Relaxed structures: Fm-3m K2Te(111) on Cmcm CaSO4(010)

5 cells of K2Te(111) on 3 of CaSO4(010), with [1-21] along [10-1]; the film is strained by +2.7% and −1.2% in the plane and −0.5% along its normal. The learned potential PET-MAD placed the film on the substrate, for up to three pairs of terminations. DFT then relaxed up to 6 Å on each side of the interface, with the rest of the substrate held and the rest of the film rigid, and the same atoms of each slab alone.

The interface (36 Ca, 40 K, 144 O, 36 S and 20 Te atoms), relaxed in r2SCAN+rVV10:
276
Lattice="6.9452 6.9712 0 -13.8904 6.9712 0 0 0 50.4" pbc="T T F"
O -2.249 1.746 6.842
O -9.194 8.717 6.842
O -2.249 8.717 6.842
O -11.649 8.713 6.852
O -4.704 8.713 6.852
O 2.242 8.713 6.852
S -10.419 8.713 7.648
S -3.473 8.713 7.648
S 3.472 8.713 7.648
Ca -0.003 1.737 7.73
Ca -6.949 8.708 7.73
Ca -0.003 8.708 7.73
O -6.935 4.022 7.937
O 0.01 4.022 7.937
O -6.945 6.422 7.933
O 0 6.422 7.933
O -6.936 10.993 7.937
O -6.945 13.393 7.933
O -3.47 2.94 8.557
O -10.412 7.513 8.554
O -3.467 7.513 8.554
O 3.478 7.513 8.554
O -10.415 9.911 8.557
O -3.47 9.911 8.557
S -6.944 5.223 8.779
S 0.001 5.223 8.779
S -6.944 12.194 8.779
Ca -3.475 5.225 9.048
Ca 3.47 5.225 9.048
Ca -3.475 12.197 9.048
O -8.137 5.22 9.68
O -5.758 5.23 9.689
O -1.192 5.22 9.68
O 1.187 5.23 9.689
O -8.137 12.192 9.68
O -5.758 12.201 9.689
O -1.188 1.74 9.926
O 1.19 1.741 9.925
O -8.134 8.712 9.926
O -5.756 8.712 9.925
O -1.188 8.712 9.926
O 1.189 8.712 9.925
Ca -10.418 8.712 10.733
Ca -3.473 8.712 10.733
Ca 3.472 8.712 10.733
S 0.001 1.742 10.802
S -6.944 8.713 10.802
S 0.001 8.713 10.802
O -3.472 4.044 11.136
O 3.473 4.044 11.136
O -10.418 6.409 11.133
O -3.473 6.409 11.133
O 3.473 6.409 11.133
O -3.472 11.015 11.136
O 0.001 0.558 11.687
O 0.002 2.925 11.687
O -6.944 7.529 11.687
O 0.001 7.529 11.687
O -6.943 9.896 11.687
O 0.002 9.896 11.687
Ca -6.945 5.228 11.98
S -3.473 5.227 12.026
Ca 0 5.228 11.98
S 3.473 5.227 12.026
Ca -6.945 12.199 11.98
S -3.473 12.198 12.026
O -9.229 5.228 12.892
O -4.661 5.228 12.892
O -2.284 5.228 12.892
O 2.284 5.228 12.892
O 4.661 5.228 12.892
O -4.661 12.2 12.892
O -2.284 1.743 13.025
O -11.606 8.714 13.025
O -9.229 8.714 13.025
O -4.661 8.714 13.025
O -2.284 8.714 13.025
O 2.284 8.714 13.025
S -3.473 1.743 13.899
Ca 0 1.743 13.882
S -10.418 8.714 13.899
Ca -6.945 8.714 13.882
S -3.473 8.714 13.899
Ca 0 8.714 13.882
O -6.945 4.049 14.225
O 0 4.049 14.225
O -6.945 6.408 14.225
O 0 6.408 14.225
O -6.945 11.02 14.225
O -6.945 13.379 14.225
O -3.473 2.922 14.783
O -10.418 7.535 14.783
O -3.473 7.535 14.783
O 3.473 7.535 14.783
O -10.418 9.894 14.783
O -3.473 9.894 14.783
Ca -10.418 5.228 15.126
S -6.945 5.228 15.108
Ca -3.473 5.228 15.126
S 0 5.228 15.108
Ca 3.473 5.228 15.126
S -6.945 12.2 15.108
O -8.134 5.228 15.982
O -5.757 5.228 15.982
O -1.188 5.228 15.982
O 1.188 5.228 15.982
O -8.134 12.2 15.982
O -5.757 12.2 15.982
O -1.188 1.743 16.115
O 1.188 1.743 16.115
O -8.134 8.714 16.115
O -5.757 8.714 16.115
O -1.188 8.714 16.115
O 1.188 8.714 16.115
Ca -3.473 1.743 16.972
S 0 1.743 16.989
Ca -10.418 8.714 16.972
S -6.945 8.714 16.989
Ca -3.473 8.714 16.972
S 0 8.714 16.989
O -3.473 4.049 17.315
O 3.473 4.049 17.315
O -10.418 6.408 17.315
O -3.473 6.408 17.315
O 3.473 6.408 17.315
O -3.473 11.02 17.315
O 0 0.563 17.873
O 0 2.922 17.873
O -6.945 7.535 17.873
O 0 7.535 17.873
O -6.945 9.894 17.873
O 0 9.894 17.873
S -10.418 5.228 18.199
Ca -6.945 5.228 18.216
S -3.473 5.228 18.199
Ca 0 5.228 18.216
S 3.473 5.228 18.199
Ca -6.945 12.2 18.216
O -9.229 5.228 19.072
O -4.661 5.228 19.072
O -2.284 5.228 19.072
O 2.284 5.228 19.072
O 4.661 5.228 19.072
O -4.661 12.2 19.072
O -2.284 1.743 19.206
O -11.606 8.714 19.206
O -9.229 8.714 19.206
O -4.661 8.714 19.206
O -2.284 8.714 19.206
O 2.284 8.714 19.206
S -3.473 1.743 20.073
Ca -0.007 1.723 20.103
S -10.418 8.719 20.07
Ca -6.941 8.733 20.122
S -3.473 8.715 20.073
Ca 0 8.721 20.118
O 0.017 4.035 20.39
O -6.935 4.053 20.412
O -6.931 6.423 20.412
O 0 6.407 20.39
O -6.916 11.023 20.418
O -6.961 13.384 20.438
O -3.472 2.926 20.964
O -10.422 7.543 20.968
O -3.479 7.535 20.969
O 3.47 7.536 20.965
O -10.426 9.904 20.962
O -3.467 9.894 20.963
Ca -10.426 5.232 21.301
S -6.936 5.238 21.302
Ca -3.476 5.23 21.323
S 0.013 5.221 21.272
Ca 3.512 5.237 21.337
S -6.937 12.195 21.329
O -1.179 5.21 22.149
O -8.128 5.239 22.17
O -5.746 5.237 22.177
O 1.2 5.228 22.151
O -8.131 12.161 22.194
O -5.745 12.218 22.195
O -1.196 1.711 22.398
O -8.141 8.748 22.386
O 1.188 8.692 22.412
O 1.179 1.723 22.479
O -1.185 8.692 22.457
O -5.765 8.853 22.478
Ca -10.416 8.734 23.027
Ca -3.488 1.757 23.055
Ca -3.47 8.712 23.064
S -0.038 1.711 23.334
S 0.017 8.713 23.342
S -6.984 8.758 23.334
O -3.47 11.012 23.395
O -3.446 4.033 23.495
O -10.376 6.439 23.472
O -3.418 6.419 23.464
O 3.596 6.444 23.455
O 3.384 4.053 23.563
O -6.959 7.524 24.12
O -0.065 0.525 24.205
O -0.084 2.905 24.198
O 0.042 7.517 24.206
O -7.094 9.917 24.239
O 0.041 9.92 24.172
S -10.385 5.211 24.319
Ca -0.033 5.185 24.311
S -3.444 5.236 24.381
Ca -6.949 5.268 24.429
S 3.429 5.297 24.402
Ca -6.932 12.197 24.636
O -9.165 5.15 25.131
O 2.159 5.47 25.111
O -2.246 5.234 25.225
O -4.691 5.272 25.159
O -4.634 12.167 25.168
O 4.59 5.225 25.298
K -0.579 1.678 26.834
K 0.888 7.39 26.96
K -8.95 9.957 27.007
K -3.328 11.464 27.478
K -4.502 5.831 27.666
Te -6.679 12.34 28.024
Te -3.705 2.518 28.143
Te 1.684 3.889 28.17
Te -7.823 6.77 28.161
Te -2.305 8.274 28.21
K 4.043 6.277 29.245
K -6.916 3.518 29.342
K -1.364 4.914 29.308
K -11.236 7.729 29.3
K -5.628 9.167 29.298
K -3.793 2.557 31.651
K 1.764 3.951 31.651
K -7.96 6.74 31.651
K -2.404 8.134 31.651
K -6.571 12.317 31.651
Te -1.467 4.898 32.81
Te 4.089 6.293 32.81
Te -11.19 7.687 32.81
Te -5.634 9.081 32.81
Te -0.078 10.475 32.81
K -0.528 1.659 33.972
K -4.695 5.842 33.972
K 0.861 7.236 33.972
K -8.862 10.025 33.972
K -3.306 11.419 33.972
K -1.478 4.881 36.323
K 4.079 6.275 36.323
K -11.201 7.669 36.323
K -5.645 9.063 36.323
K -0.088 10.458 36.323
Te -0.541 1.645 37.482
Te -4.708 5.828 37.482
Te 0.848 7.222 37.482
Te -8.875 10.011 37.482
Te -3.319 11.405 37.482
K -3.769 2.589 38.644
K 1.787 3.983 38.644
K -7.936 6.771 38.644
K -2.38 8.166 38.644
K -6.547 12.348 38.644
K -0.544 1.632 40.981
K -4.711 5.815 40.981
K 0.845 7.209 40.981
K -8.879 9.998 40.981
K -3.322 11.392 40.981
Te -3.783 2.569 42.18
Te 1.773 3.963 42.18
Te -7.951 6.751 42.18
Te -2.394 8.146 42.18
Te -6.561 12.328 42.18
K -1.458 4.907 43.269
K 4.099 6.301 43.269
K -11.181 7.695 43.269
K -5.625 9.089 43.269
K -0.068 10.484 43.269

The strained slab of Fm-3m K2Te(111) alone (40 K and 20 Te atoms), relaxed in r2SCAN+rVV10:
60
Lattice="6.9452 6.9712 0 -13.8904 6.9712 0 0 0 30.24" pbc="T T F"
K -0.553 1.755 7.028
K -4.729 5.94 7.018
K 0.829 7.339 7.033
K -8.893 10.121 7.023
K -3.343 11.514 7.044
Te -3.788 2.694 8.084
Te 1.77 4.086 8.088
Te -7.955 6.876 8.086
Te -2.398 8.268 8.082
Te -6.558 12.451 8.083
K -7.013 3.627 9.275
K -1.46 5.024 9.27
K 4.099 6.42 9.278
K -11.182 7.816 9.28
K -5.624 9.206 9.272
K -3.8 2.658 11.605
K 1.756 4.053 11.605
K -7.968 6.841 11.605
K -2.411 8.235 11.605
K -6.579 12.418 11.605
Te -7.031 3.606 12.764
Te -1.475 5 12.764
Te 4.081 6.394 12.764
Te -11.198 7.788 12.764
Te -5.642 9.183 12.764
K -0.536 1.761 13.926
K -4.703 5.944 13.926
K 0.853 7.338 13.926
K -8.87 10.126 13.926
K -3.314 11.521 13.926
K -7.042 3.588 16.277
K -1.485 4.982 16.277
K 4.071 6.376 16.277
K -11.209 7.771 16.277
K -5.653 9.165 16.277
Te -0.549 1.747 17.436
Te -4.716 5.929 17.436
Te 0.84 7.324 17.436
Te -8.883 10.112 17.436
Te -3.327 11.506 17.436
K -3.777 2.69 18.598
K 1.779 4.085 18.598
K -7.944 6.873 18.598
K -2.388 8.267 18.598
K -6.555 12.45 18.598
K -0.552 1.734 20.934
K -4.719 5.916 20.934
K 0.837 7.311 20.934
K -8.886 10.099 20.934
K -3.33 11.493 20.934
Te -3.791 2.67 22.134
Te 1.765 4.064 22.134
Te -7.958 6.853 22.134
Te -2.402 8.247 22.134
Te -6.569 12.43 22.134
K -7.022 3.614 23.223
K -1.465 5.008 23.223
K 4.091 6.402 23.223
K -11.189 7.796 23.223
K -5.633 9.191 23.223
